Relaxed structures: C2/c ZnSiO3(100) on P42/mnm TiO2(101)

1 cell of ZnSiO3(100) on 2 of TiO2(101), with [001] along [10-1]; the film is strained by +3.3% and +0.7% in the plane and −1.4% along its normal. The learned potential PET-MAD placed the film on the substrate, for up to three pairs of terminations. DFT then relaxed up to 6 Å on each side of the interface, with the rest of the substrate held and the rest of the film rigid, and the same atoms of each slab alone.

The interface (112 O, 16 Si, 32 Ti and 16 Zn atoms), relaxed in r2SCAN+rVV10:
176
Lattice="0 5.4581 0 -9.175 0 0 0 0 50.4" pbc="T T F"
O -8.214 1.795 6.651
O -3.626 1.795 6.651
O -7.845 4.523 6.652
O -3.257 4.523 6.652
Ti -8.947 0.342 7.456
Ti -4.359 0.342 7.456
Ti -7.109 3.07 7.456
Ti -2.522 3.07 7.456
O -5.978 1.435 8.096
O -1.391 1.435 8.096
O -5.492 4.165 8.097
O -0.904 4.165 8.097
O -8.252 0.213 9.129
O -3.664 0.213 9.129
O -7.805 2.943 9.129
O -3.218 2.943 9.129
Ti -6.774 1.361 9.809
Ti -2.187 1.361 9.809
Ti -4.694 4.089 9.807
Ti -0.107 4.089 9.807
O -5.501 2.569 10.598
O -0.913 2.569 10.598
O -5.969 5.298 10.598
O -1.381 5.298 10.598
O -7.771 1.347 11.566
O -3.183 1.347 11.566
O -8.284 4.076 11.568
O -3.697 4.076 11.568
Ti -4.588 2.554 12.334
Ti 0 2.554 12.334
Ti -6.881 5.283 12.334
Ti -2.294 5.283 12.334
O -5.485 0.998 13.091
O -0.898 0.998 13.091
O -5.983 3.727 13.091
O -1.396 3.727 13.091
O -8.277 2.507 14.064
O -3.689 2.507 14.064
O -7.779 5.237 14.064
O -3.192 5.237 14.064
Ti -4.588 0.952 14.82
Ti 0 0.952 14.82
Ti -6.881 3.681 14.82
Ti -2.294 3.681 14.82
O -5.983 2.125 15.576
O -1.396 2.125 15.576
O -5.485 4.854 15.576
O -0.898 4.854 15.576
O -8.277 0.905 16.549
O -3.689 0.905 16.549
O -7.779 3.634 16.549
O -3.192 3.634 16.549
Ti -6.881 2.078 17.306
Ti -2.294 2.078 17.306
Ti -4.588 4.807 17.306
Ti 0 4.807 17.306
O -5.983 0.522 18.062
O -1.396 0.522 18.062
O -5.485 3.251 18.062
O -0.898 3.251 18.062
O -7.779 2.032 19.035
O -3.192 2.032 19.035
O -8.277 4.761 19.035
O -3.689 4.761 19.035
Ti -6.881 0.476 19.791
Ti -2.294 0.476 19.791
Ti -4.588 3.205 19.791
Ti 0 3.205 19.791
O -5.45 1.643 20.541
O -6.019 4.373 20.54
O -0.896 1.651 20.556
O -1.398 4.38 20.556
O -3.151 0.44 21.548
O -7.792 0.467 21.505
O -8.317 3.169 21.548
O -3.677 3.196 21.505
Ti -4.433 1.651 22.219
Ti -7.036 4.38 22.219
Ti -0.069 1.597 22.37
Ti -2.225 4.326 22.37
O -5.49 0.055 22.921
O -5.979 2.784 22.921
O -1.463 2.698 23.036
O -0.83 5.428 23.036
O -8.27 1.599 24.035
O -3.73 1.588 24.019
O -7.738 4.317 24.019
O -3.199 4.328 24.035
Ti -6.76 2.64 24.508
Ti -4.708 5.369 24.508
Ti -2.245 2.547 24.923
Ti -0.048 5.277 24.924
O -1.409 1.065 25.35
O -0.884 3.794 25.349
O -5.867 1.265 25.406
O -5.602 3.994 25.406
O -8.437 0.062 26.88
O -3.031 2.792 26.879
Zn -6.589 0.557 27.038
Zn -4.879 3.286 27.037
O -5.062 5.119 27.849
O -0.842 1.853 27.898
O -6.404 2.39 27.85
O -1.452 4.582 27.895
Si -0.37 0.311 28.088
Si -1.924 3.041 28.087
Si -6.458 2.441 29.462
Si -5.007 5.17 29.461
O -9.104 0.215 29.66
O -2.367 2.949 29.659
O -6.039 0.913 29.935
O -5.427 3.644 29.936
O -3.576 0.096 30.081
O -7.89 2.822 30.081
Zn -3.185 1.718 30.966
Zn -8.282 4.443 30.968
Zn -0.01 1.642 31.069
Zn -2.28 4.375 31.069
O -1.851 0.614 32.089
O -0.439 3.334 32.091
O -7.96 0.478 32.152
O -3.499 3.21 32.158
O -5.939 2.236 32.282
O -5.519 4.966 32.295
Si -6.49 0.76 32.752
Si -4.972 3.487 32.754
Si -1.911 0.613 33.745
Si -0.394 3.34 33.747
O -0.94 1.861 34.216
O -1.367 4.59 34.204
O -6.507 0.805 34.384
O -3.352 0.897 34.421
O -4.971 3.513 34.388
O -8.136 3.648 34.431
Zn -6.726 2.528 35.477
Zn -3.607 2.503 35.486
Zn -4.747 5.232 35.489
Zn -7.862 5.255 35.484
O -8.117 1.405 36.547
O -3.336 4.112 36.539
O -4.962 1.496 36.585
O -6.499 4.245 36.581
O -1.351 0.436 36.753
O -0.932 3.166 36.765
Si -0.384 1.686 37.224
Si -1.902 4.418 37.222
Si -4.982 1.539 38.217
Si -6.498 4.27 38.215
O -5.527 0.06 38.686
O -5.954 2.789 38.674
O -0.384 1.713 38.859
O -3.548 1.848 38.901
O -1.919 4.462 38.854
O -7.94 4.555 38.892
Zn -0.188 3.403 39.934
Zn -8.277 0.644 40.004
Zn -2.217 0.683 39.958
Zn -3.265 3.414 39.971
O -3.551 5.012 40.951
O -7.94 2.26 41.062
O -1.916 2.348 41.074
O -0.404 5.009 41.111
O -5.473 1.354 41.152
O -5.928 4.082 41.169
Si -6.431 2.605 41.61
Si -4.952 5.311 41.722
Si -1.98 2.283 42.713
Si -0.465 5.025 42.752
O -1.58 0.74 43.135
O -0.722 3.371 43.191
O -6.516 2.587 43.25
O -4.912 5.413 43.303
Zn -8.314 1.967 43.391
O -3.299 2.777 43.413
O -8.323 0.088 43.478
Zn -4.795 1.757 43.746

The strained slab of C2/c ZnSiO3(100) alone (48 O, 16 Si and 16 Zn atoms), relaxed in r2SCAN+rVV10:
80
Lattice="0 5.4581 0 -9.175 0 0 0 0 30.24" pbc="T T F"
Zn -6.767 0.673 6.911
Zn -4.704 3.402 6.909
O -3.316 2.312 7.206
O -8.155 5.042 7.206
O -6.426 2.505 7.271
O -5.044 5.233 7.27
O -0.923 1.358 7.364
O -1.373 4.087 7.362
Si -1.873 2.602 7.832
Si -0.423 5.331 7.833
Si -6.51 2.562 8.919
Si -4.96 5.291 8.918
O -5.955 1.063 9.356
O -5.515 3.793 9.358
O -1.861 2.642 9.488
O -0.435 5.369 9.489
O -3.53 0.062 9.586
O -7.94 2.79 9.586
Zn -0.174 1.626 10.573
Zn -3.192 1.656 10.619
Zn -8.279 4.381 10.621
Zn -2.119 4.359 10.573
O -7.928 0.502 11.651
O -1.903 0.589 11.715
O -3.534 3.234 11.659
O -0.391 3.31 11.717
O -5.941 2.232 11.883
O -5.521 4.962 11.895
Si -6.491 0.756 12.352
Si -4.973 3.483 12.355
Si -1.912 0.609 13.345
Si -0.396 3.336 13.347
O -0.942 1.857 13.817
O -1.369 4.586 13.805
O -6.509 0.801 13.985
O -3.354 0.894 14.022
O -4.973 3.509 13.989
O -8.138 3.644 14.031
Zn -6.728 2.524 15.078
Zn -3.609 2.499 15.086
Zn -4.749 5.228 15.09
Zn -7.864 5.251 15.085
O -8.119 1.401 16.147
O -3.338 4.108 16.139
O -4.963 1.492 16.186
O -6.5 4.241 16.181
O -1.353 0.432 16.353
O -0.934 3.162 16.366
Si -0.386 1.682 16.825
Si -1.904 4.414 16.823
Si -4.984 1.535 17.818
Si -6.5 4.266 17.816
O -5.529 0.056 18.287
O -5.956 2.785 18.275
O -0.386 1.709 18.459
O -3.55 1.844 18.502
O -1.921 4.458 18.455
O -7.941 4.551 18.492
Zn -0.189 3.399 19.534
Zn -8.278 0.64 19.604
Zn -2.219 0.679 19.559
Zn -3.267 3.41 19.572
O -3.552 5.008 20.552
O -7.942 2.257 20.663
O -1.918 2.345 20.675
O -0.406 5.005 20.712
O -5.475 1.35 20.753
O -5.929 4.079 20.77
Si -6.433 2.601 21.211
Si -4.954 5.307 21.323
Si -1.982 2.279 22.313
Si -0.467 5.021 22.353
O -1.581 0.736 22.735
O -0.724 3.367 22.791
O -6.518 2.583 22.851
O -4.913 5.409 22.903
Zn -8.316 1.964 22.992
O -3.3 2.773 23.013
O -8.325 0.085 23.078
Zn -4.796 1.753 23.347
